Relaxed structures: Pm-3m FeCo(110) on P63/mmc Mg(0001)

4 cells of FeCo(110) on 5 of Mg(0001), with [001] along [1-100]; the film is strained by −1.8% and −3.8% in the plane and +3.1% along its normal. The learned potential PET-MAD placed the film on the substrate, for up to three pairs of terminations. DFT then relaxed up to 6 Å on each side of the interface, with the rest of the substrate held and the rest of the film rigid, and the same atoms of each slab alone.

The interface (24 Co, 24 Fe and 25 Mg atoms), relaxed in r2SCAN+rVV10:
73
Lattice="0 5.4417 0 -7.8544 -2.7208 0 0 0 38.4" pbc="T T F"
Mg -6.283 -1.814 7.688
Mg -4.713 0.907 7.688
Mg -1.571 0.907 7.688
Mg -3.142 3.628 7.688
Mg 0 3.628 7.688
Mg -7.853 -0.908 10.304
Mg -4.711 -0.908 10.304
Mg -6.282 1.813 10.304
Mg -3.14 1.813 10.304
Mg -1.57 4.534 10.304
Mg -6.284 -1.814 12.902
Mg -4.713 0.907 12.902
Mg -1.571 0.907 12.902
Mg -3.142 3.628 12.902
Mg 0 3.628 12.902
Mg -4.731 -0.905 15.477
Mg -6.293 1.81 15.479
Mg -3.154 1.81 15.486
Mg -0.022 1.809 15.483
Mg -1.584 4.54 15.479
Mg -6.288 -1.833 18.048
Mg -3.146 3.608 18.04
Mg -0.006 3.612 18.04
Mg -4.713 0.898 18.091
Mg -1.578 0.896 18.12
Fe -7.237 -0.506 20.375
Fe -3.301 -0.445 20.385
Fe -7.229 2.248 20.367
Fe -3.299 2.186 20.362
Co -1.356 3.595 20.449
Co -5.234 3.595 20.482
Co -5.298 0.869 20.565
Co -1.324 0.869 20.612
Co -7.223 -1.849 22.466
Fe -5.268 -0.496 22.465
Co -7.236 0.873 22.459
Co -3.306 0.873 22.473
Fe -5.266 2.24 22.463
Fe -1.34 2.248 22.47
Co -3.302 3.592 22.452
Fe -1.34 4.938 22.472
Fe -7.233 -0.488 24.495
Fe -3.307 -0.489 24.494
Co -5.27 0.872 24.497
Co -1.342 0.872 24.497
Fe -7.233 2.232 24.494
Fe -3.306 2.234 24.495
Co -5.269 3.593 24.501
Co -1.343 3.593 24.506
Co -7.231 -1.849 26.528
Fe -5.267 -0.488 26.528
Co -7.231 0.872 26.528
Co -3.304 0.872 26.528
Fe -5.267 2.233 26.528
Fe -1.34 2.233 26.528
Co -3.304 3.593 26.528
Fe -1.34 4.954 26.528
Fe -7.231 -0.488 28.589
Fe -3.304 -0.488 28.589
Co -5.267 0.872 28.589
Co -1.34 0.872 28.589
Fe -7.231 2.233 28.589
Fe -3.304 2.233 28.589
Co -5.267 3.593 28.589
Co -1.34 3.593 28.589
Co -7.231 -1.849 30.65
Fe -5.267 -0.488 30.65
Co -7.231 0.872 30.65
Co -3.304 0.872 30.65
Fe -5.267 2.233 30.65
Fe -1.34 2.233 30.65
Co -3.304 3.593 30.65
Fe -1.34 4.954 30.65

The strained slab of Pm-3m FeCo(110) alone (24 Co and 24 Fe atoms), relaxed in r2SCAN+rVV10:
48
Lattice="0 5.4417 0 -7.8544 -2.7208 0 0 0 24" pbc="T T F"
Fe -7.228 -0.48 6.907
Fe -3.3 -0.48 6.907
Fe -7.228 2.242 6.907
Fe -3.3 2.242 6.906
Co -5.264 0.881 7.015
Co -1.337 0.881 7.015
Co -5.264 3.602 7.015
Co -1.336 3.601 7.015
Co -7.227 -1.84 8.965
Fe -5.263 -0.48 8.95
Co -7.227 0.88 8.965
Co -3.3 0.881 8.964
Fe -5.263 2.241 8.95
Fe -1.336 2.241 8.95
Co -3.299 3.601 8.965
Fe -1.336 4.962 8.95
Fe -7.229 -0.48 10.998
Fe -3.302 -0.48 10.998
Co -5.266 0.881 11
Co -1.338 0.881 11
Fe -7.229 2.241 10.998
Fe -3.302 2.241 10.998
Co -5.266 3.602 11
Co -1.338 3.602 11
Co -7.228 -1.84 13.031
Fe -5.265 -0.48 13.031
Co -7.228 0.881 13.031
Co -3.301 0.881 13.031
Fe -5.265 2.241 13.031
Fe -1.337 2.241 13.031
Co -3.301 3.602 13.031
Fe -1.337 4.962 13.031
Fe -7.228 -0.48 15.092
Fe -3.301 -0.48 15.092
Co -5.265 0.881 15.092
Co -1.337 0.881 15.092
Fe -7.228 2.241 15.092
Fe -3.301 2.241 15.092
Co -5.265 3.602 15.092
Co -1.337 3.601 15.092
Co -7.228 -1.84 17.153
Fe -5.265 -0.48 17.153
Co -7.228 0.881 17.153
Co -3.301 0.881 17.153
Fe -5.265 2.241 17.153
Fe -1.337 2.241 17.153
Co -3.301 3.602 17.153
Fe -1.337 4.962 17.153
